Relaxed structures from a DFT study of a neutral C atom on Si's site in H-covered Si(001)-2×1, strained by +3.0% in its plane

They can include metastable forms and reference structures, such as a clean host or a free molecule. Learned potentials proposed many of the starting structures, and made any amorphous part.

A slab (CH48Si223), relaxed in r2SCAN+rVV10 with the first 64 atoms held:
272
Lattice="15.836 0 0 0 15.836 0 0 0 32.5" pbc="T T F"
H 1.154 1.98 6
H 2.805 1.98 6
H 5.113 1.98 6
H 6.764 1.98 6
H 9.072 1.98 6
H 10.723 1.98 6
H 13.031 1.98 6
H 14.682 1.98 6
H 1.154 5.939 6
H 2.805 5.939 6
H 5.113 5.939 6
H 6.764 5.939 6
H 9.072 5.939 6
H 10.723 5.939 6
H 13.031 5.939 6
H 14.682 5.939 6
H 1.154 9.898 6
H 2.805 9.898 6
H 5.113 9.898 6
H 6.764 9.898 6
H 9.072 9.898 6
H 10.723 9.898 6
H 13.031 9.898 6
H 14.682 9.898 6
H 1.154 13.857 6
H 2.805 13.857 6
H 5.113 13.857 6
H 6.764 13.857 6
H 9.072 13.857 6
H 10.723 13.857 6
H 13.031 13.857 6
H 14.682 13.857 6
Si 0 1.98 6.942
Si 3.959 1.98 6.942
Si 7.918 1.98 6.942
Si 11.877 1.98 6.942
Si 0 5.939 6.942
Si 3.959 5.939 6.942
Si 7.918 5.939 6.942
Si 11.877 5.939 6.942
Si 0 9.898 6.942
Si 3.959 9.898 6.942
Si 7.918 9.898 6.942
Si 11.877 9.898 6.942
Si 0 13.857 6.942
Si 3.959 13.857 6.942
Si 7.918 13.857 6.942
Si 11.877 13.857 6.942
Si 0 0 8.273
Si 3.959 0 8.273
Si 7.918 0 8.273
Si 11.877 0 8.273
Si 0 3.959 8.273
Si 3.959 3.959 8.273
Si 7.918 3.959 8.273
Si 11.877 3.959 8.273
Si 0 7.918 8.273
Si 3.959 7.918 8.273
Si 7.918 7.918 8.273
Si 11.877 7.918 8.273
Si 0 11.877 8.273
Si 3.959 11.877 8.273
Si 7.918 11.877 8.273
Si 11.877 11.877 8.273
Si 1.983 0.007 9.603
Si 5.937 0.001 9.602
Si 9.899 0.002 9.595
Si 13.853 0.007 9.609
Si 1.981 3.961 9.598
Si 5.939 3.96 9.601
Si 9.897 3.96 9.594
Si 13.855 3.961 9.604
Si 1.981 7.916 9.598
Si 5.939 7.917 9.601
Si 9.897 7.917 9.594
Si 13.855 7.916 9.604
Si 1.983 11.87 9.603
Si 5.937 11.876 9.602
Si 9.899 11.875 9.595
Si 13.853 11.87 9.609
Si 1.991 1.993 10.936
Si 5.939 1.982 10.931
Si 9.897 1.982 10.918
Si 13.846 1.991 10.946
Si 1.984 5.938 10.923
Si 5.941 5.938 10.93
Si 9.895 5.939 10.917
Si 13.852 5.938 10.935
Si 1.991 9.884 10.936
Si 5.939 9.895 10.931
Si 9.897 9.895 10.918
Si 13.846 9.886 10.946
Si 1.98 13.857 10.918
Si 5.938 13.856 10.927
Si 9.898 13.856 10.914
Si 13.855 13.857 10.93
Si 7.925 1.978 12.245
Si 0.007 5.938 12.248
Si 7.925 9.898 12.245
Si 0.007 13.856 12.248
Si 3.953 13.857 12.248
Si 7.926 13.856 12.244
Si 11.868 13.857 12.248
Si 0.007 1.986 12.254
Si 3.972 2.002 12.278
Si 11.85 2 12.276
Si 3.96 5.939 12.257
Si 7.926 5.938 12.251
Si 11.861 5.939 12.257
Si 0.007 9.891 12.254
Si 3.972 9.875 12.278
Si 11.85 9.877 12.276
Si 0.009 0.002 13.572
Si 3.952 0.003 13.574
Si 7.929 -0.001 13.568
Si 11.862 0.003 13.575
Si 0.009 3.966 13.579
Si 3.985 3.993 13.621
Si 7.928 3.954 13.572
Si 11.833 3.991 13.618
Si 0.009 7.911 13.579
Si 3.985 7.884 13.621
Si 7.928 7.922 13.572
Si 11.833 7.887 13.618
Si 0.009 11.875 13.572
Si 3.952 11.874 13.574
Si 7.929 11.878 13.568
Si 11.862 11.875 13.575
Si 1.98 0.003 14.919
Si 5.943 0.001 14.87
Si 9.894 0.001 14.921
Si 13.854 0.003 14.873
Si 1.986 3.966 14.923
Si 5.998 4.004 14.941
Si 13.848 3.967 14.878
Si 1.986 7.911 14.923
Si 5.998 7.873 14.941
Si 13.848 7.91 14.878
Si 1.98 11.874 14.919
Si 5.943 11.876 14.87
Si 9.894 11.876 14.921
Si 13.854 11.874 14.872
Si 9.84 3.997 14.983
Si 9.84 7.88 14.983
Si 5.948 1.984 16.179
Si 13.852 1.983 16.187
Si 13.807 5.939 16.194
Si 5.948 9.893 16.179
Si 13.852 9.893 16.186
Si 5.939 13.856 16.18
Si 13.854 13.856 16.184
Si 1.982 1.983 16.253
Si 9.89 1.983 16.252
Si 2.019 5.938 16.255
Si 1.982 9.894 16.253
Si 9.89 9.893 16.252
Si 1.979 13.856 16.25
Si 9.894 13.856 16.253
Si 6.225 5.938 16.375
Si 9.612 5.939 16.424
Si 4.003 1.988 17.537
Si 11.909 1.988 17.544
Si 15.799 1.983 17.541
Si 7.882 2.08 17.533
Si 4.09 5.938 17.536
C 7.886 5.939 17.535
Si 11.813 5.938 17.545
Si 15.794 5.939 17.536
Si 7.882 9.797 17.533
Si 4.003 9.889 17.536
Si 11.909 9.889 17.544
Si 15.798 9.894 17.541
Si 3.997 13.856 17.537
Si 7.877 13.857 17.536
Si 11.912 13.856 17.542
Si 15.798 13.856 17.54
Si 7.881 4.249 18.672
Si 7.882 7.629 18.671
Si 7.866 0.045 18.846
Si 7.866 11.831 18.846
Si 4.012 0.005 18.856
Si 11.926 0.004 18.864
Si 15.786 0.001 18.863
Si 4.011 3.972 18.858
Si 11.926 3.97 18.869
Si 15.785 3.965 18.862
Si 4.011 7.905 18.858
Si 11.926 7.907 18.869
Si 15.785 7.912 18.862
Si 4.012 11.872 18.856
Si 11.926 11.873 18.864
Si 15.785 11.876 18.863
Si 9.859 4.018 20.006
Si 9.859 7.859 20.006
Si 1.982 0.003 20.071
Si 9.887 0.007 20.061
Si 1.98 3.968 20.069
Si 1.98 7.909 20.069
Si 1.982 11.874 20.071
Si 9.887 11.869 20.061
Si 5.982 4.025 20.213
Si 5.982 7.852 20.213
Si 5.946 0.009 20.279
Si 13.858 0.001 20.298
Si 13.86 3.967 20.297
Si 13.86 7.91 20.297
Si 5.946 11.868 20.279
Si 13.858 11.876 20.298
Si 1.977 1.988 21.345
Si 9.852 2.017 21.295
Si 1.977 9.889 21.345
Si 9.852 9.86 21.294
Si 1.986 13.856 21.349
Si 9.887 13.856 21.34
Si 1.979 5.938 21.361
Si 9.904 5.938 21.359
Si 5.967 2.02 21.598
Si 5.967 9.857 21.597
Si 5.947 13.856 21.642
Si 13.855 1.986 21.659
Si 5.935 5.939 21.655
Si 13.861 5.938 21.678
Si 13.855 9.891 21.659
Si 13.863 13.856 21.669
Si 0.136 1.984 22.846
Si 3.849 2.005 22.8
Si 8.043 1.994 22.82
Si 11.714 2.005 22.789
Si 3.83 5.938 22.844
Si 8.047 5.938 22.838
Si 0.136 9.893 22.846
Si 3.849 9.872 22.8
Si 8.043 9.883 22.82
Si 11.714 9.872 22.789
Si 3.843 13.856 22.826
Si 8.045 13.856 22.833
Si 11.737 13.857 22.83
Si 0.139 5.938 22.858
Si 11.746 5.939 22.854
Si 0.149 13.856 22.851
Si 0.802 0.007 24.011
Si 3.227 0.016 23.984
Si 8.675 0.01 23.991
Si 11.09 0.02 23.973
Si 0.782 3.957 24.026
Si 3.202 3.957 24.012
Si 8.68 3.961 24.013
Si 11.097 3.957 24.013
Si 0.783 7.92 24.026
Si 3.202 7.92 24.012
Si 8.68 7.915 24.013
Si 11.097 7.92 24.013
Si 0.803 11.87 24.011
Si 3.227 11.861 23.984
Si 8.675 11.867 23.991
Si 11.09 11.857 23.972
H 0.333 0.009 25.429
H 3.728 0.028 25.392
H 8.189 0.024 25.403
H 11.597 0.06 25.378
H 3.706 3.942 25.418
H 11.6 3.928 25.419
H 0.295 3.951 25.438
H 8.18 3.951 25.421
H 0.295 7.925 25.438
H 3.706 7.936 25.418
H 8.18 7.926 25.421
H 11.6 7.949 25.419
H 3.728 11.848 25.391
H 11.596 11.817 25.377
H 0.333 11.868 25.43
H 8.189 11.853 25.403

A slab (CH48Si223), relaxed in r2SCAN+rVV10 with the first 64 atoms held:
272
Lattice="15.836 0 0 0 15.836 0 0 0 32.5" pbc="T T F"
H 1.154 1.98 6
H 2.805 1.98 6
H 5.113 1.98 6
H 6.764 1.98 6
H 9.072 1.98 6
H 10.723 1.98 6
H 13.031 1.98 6
H 14.682 1.98 6
H 1.154 5.939 6
H 2.805 5.939 6
H 5.113 5.939 6
H 6.764 5.939 6
H 9.072 5.939 6
H 10.723 5.939 6
H 13.031 5.939 6
H 14.682 5.939 6
H 1.154 9.898 6
H 2.805 9.898 6
H 5.113 9.898 6
H 6.764 9.898 6
H 9.072 9.898 6
H 10.723 9.898 6
H 13.031 9.898 6
H 14.682 9.898 6
H 1.154 13.857 6
H 2.805 13.857 6
H 5.113 13.857 6
H 6.764 13.857 6
H 9.072 13.857 6
H 10.723 13.857 6
H 13.031 13.857 6
H 14.682 13.857 6
Si 0 1.98 6.942
Si 3.959 1.98 6.942
Si 7.918 1.98 6.942
Si 11.877 1.98 6.942
Si 0 5.939 6.942
Si 3.959 5.939 6.942
Si 7.918 5.939 6.942
Si 11.877 5.939 6.942
Si 0 9.898 6.942
Si 3.959 9.898 6.942
Si 7.918 9.898 6.942
Si 11.877 9.898 6.942
Si 0 13.857 6.942
Si 3.959 13.857 6.942
Si 7.918 13.857 6.942
Si 11.877 13.857 6.942
Si 0 0 8.273
Si 3.959 0 8.273
Si 7.918 0 8.273
Si 11.877 0 8.273
Si 0 3.959 8.273
Si 3.959 3.959 8.273
Si 7.918 3.959 8.273
Si 11.877 3.959 8.273
Si 0 7.918 8.273
Si 3.959 7.918 8.273
Si 7.918 7.918 8.273
Si 11.877 7.918 8.273
Si 0 11.877 8.273
Si 3.959 11.877 8.273
Si 7.918 11.877 8.273
Si 11.877 11.877 8.273
Si 1.98 0 9.592
Si 5.942 0 9.6
Si 9.894 0 9.593
Si 13.856 0 9.599
Si 1.98 3.96 9.591
Si 5.958 3.987 9.625
Si 9.878 3.988 9.618
Si 13.856 3.959 9.597
Si 1.979 7.918 9.589
Si 5.935 7.918 9.596
Si 9.901 7.918 9.589
Si 13.857 7.918 9.595
Si 5.958 11.849 9.625
Si 9.878 11.848 9.618
Si 1.98 11.876 9.591
Si 13.856 11.877 9.597
Si 1.981 1.981 10.911
Si 5.943 1.989 10.921
Si 9.893 1.989 10.909
Si 13.855 1.981 10.923
Si 1.982 5.941 10.909
Si 13.855 5.94 10.92
Si 1.982 9.895 10.909
Si 13.855 9.896 10.92
Si 5.943 13.847 10.921
Si 9.893 13.847 10.909
Si 1.981 13.855 10.911
Si 13.855 13.855 10.923
Si 5.977 5.989 10.977
Si 9.858 5.99 10.966
Si 5.977 9.847 10.977
Si 9.858 9.846 10.966
Si 0.008 1.98 12.238
Si 3.956 1.983 12.238
Si 7.926 2.025 12.237
Si 11.865 1.983 12.238
Si 0.008 5.939 12.234
Si 3.958 5.947 12.232
Si 11.865 5.946 12.231
Si 0.008 9.897 12.234
Si 3.958 9.89 12.232
Si 11.865 9.89 12.231
Si 7.926 13.81 12.237
Si 0.008 13.856 12.238
Si 3.956 13.853 12.238
Si 11.865 13.853 12.238
Si 7.925 6.219 12.409
Si 7.925 9.617 12.408
Si 7.929 0 13.549
C 7.925 7.918 13.543
Si 11.77 7.918 13.547
Si 0.011 0 13.56
Si 3.952 0 13.557
Si 11.863 0 13.557
Si 0.011 3.961 13.559
Si 3.957 3.966 13.557
Si 11.858 3.966 13.557
Si 7.928 4.056 13.555
Si 0.011 7.918 13.554
Si 4.052 7.918 13.55
Si 7.928 11.779 13.555
Si 0.01 11.874 13.559
Si 3.957 11.87 13.557
Si 11.858 11.87 13.557
Si 6.229 7.918 14.666
Si 9.609 7.918 14.702
Si 13.811 7.918 14.841
Si 1.982 0 14.904
Si 5.944 0 14.852
Si 9.892 0 14.901
Si 13.854 0 14.856
Si 1.985 3.962 14.901
Si 5.95 3.963 14.855
Si 9.885 3.962 14.902
Si 13.852 3.962 14.853
Si 2.027 7.918 14.887
Si 1.985 11.874 14.901
Si 5.95 11.873 14.855
Si 9.885 11.874 14.902
Si 13.851 11.873 14.853
Si 5.999 5.982 16.095
Si 5.999 9.854 16.095
Si 1.983 1.982 16.235
Si 5.946 1.98 16.164
Si 9.89 1.98 16.232
Si 13.853 1.982 16.167
Si 1.989 5.948 16.225
Si 13.847 5.947 16.158
Si 9.834 5.983 16.159
Si 1.989 9.888 16.225
Si 9.834 9.853 16.159
Si 13.847 9.889 16.158
Si 1.983 13.854 16.235
Si 5.946 13.856 16.163
Si 9.89 13.856 16.232
Si 13.853 13.854 16.167
Si 4.004 1.982 17.52
Si 7.881 1.979 17.53
Si 11.906 1.983 17.519
Si 15.799 1.982 17.522
Si 7.88 5.936 17.522
Si 15.799 5.948 17.511
Si 4.034 5.973 17.47
Si 11.873 5.974 17.469
Si 4.034 9.862 17.47
Si 7.88 9.9 17.523
Si 11.873 9.862 17.469
Si 15.799 9.888 17.511
Si 4.004 13.854 17.52
Si 7.881 13.857 17.53
Si 11.906 13.853 17.519
Si 15.799 13.854 17.521
Si 4.016 0 18.845
Si 11.922 0 18.844
Si 15.786 0 18.844
Si 4.034 3.983 18.814
Si 11.902 3.984 18.812
Si 15.787 3.969 18.837
Si 4.021 7.918 18.837
Si 7.867 7.918 18.847
Si 11.914 7.918 18.835
Si 15.786 7.918 18.845
Si 4.034 11.852 18.814
Si 11.902 11.852 18.812
Si 15.787 11.867 18.837
Si 7.867 0 18.855
Si 7.867 3.96 18.851
Si 7.867 11.876 18.851
Si 1.995 3.976 20.033
Si 1.987 7.918 20.05
Si 1.995 11.86 20.033
Si 1.984 0 20.053
Si 9.898 0 20.066
Si 9.895 3.964 20.061
Si 9.893 7.918 20.063
Si 9.895 11.872 20.061
Si 5.939 0 20.287
Si 13.852 0 20.272
Si 5.939 3.964 20.281
Si 13.842 3.976 20.253
Si 5.941 7.918 20.284
Si 13.849 7.918 20.269
Si 5.939 11.872 20.281
Si 13.842 11.86 20.253
Si 1.991 1.991 21.32
Si 9.899 1.983 21.343
Si 1.986 5.941 21.335
Si 9.896 5.94 21.348
Si 1.986 9.895 21.335
Si 9.896 9.896 21.348
Si 1.991 13.844 21.32
Si 9.899 13.853 21.343
Si 13.848 1.991 21.628
Si 13.851 5.941 21.642
Si 13.851 9.895 21.642
Si 13.848 13.845 21.628
Si 5.938 1.983 21.653
Si 5.939 5.94 21.658
Si 5.939 9.896 21.658
Si 5.938 13.853 21.653
Si 0.132 1.991 22.8
Si 3.823 1.983 22.828
Si 8.053 1.983 22.835
Si 11.747 1.983 22.83
Si 0.132 5.94 22.818
Si 3.825 5.939 22.835
Si 8.052 5.939 22.841
Si 11.745 5.94 22.835
Si 0.132 9.896 22.818
Si 3.824 9.896 22.835
Si 8.052 9.897 22.841
Si 11.745 9.896 22.835
Si 0.132 13.845 22.8
Si 3.823 13.853 22.828
Si 8.053 13.853 22.834
Si 11.747 13.853 22.83
Si 0.757 0 23.967
Si 3.175 0 23.992
Si 8.693 0 24.005
Si 11.113 0 24.002
Si 0.764 3.96 23.994
Si 3.182 3.959 24.006
Si 8.691 3.959 24.014
Si 11.11 3.96 24.01
Si 0.764 7.918 23.997
Si 3.183 7.918 24.008
Si 8.691 7.918 24.017
Si 11.11 7.918 24.013
Si 0.764 11.876 23.995
Si 3.182 11.876 24.006
Si 8.691 11.877 24.014
Si 11.11 11.876 24.01
H 0.25 0 25.372
H 3.654 0 25.407
H 8.202 0 25.416
H 11.607 0 25.412
H 0.259 3.954 25.4
H 3.672 3.957 25.417
H 8.198 3.956 25.424
H 11.608 3.958 25.419
H 0.262 7.918 25.404
H 3.672 7.918 25.42
H 8.198 7.918 25.427
H 11.607 7.918 25.421
H 0.26 11.882 25.401
H 3.672 11.879 25.417
H 8.198 11.879 25.424
H 11.607 11.877 25.419
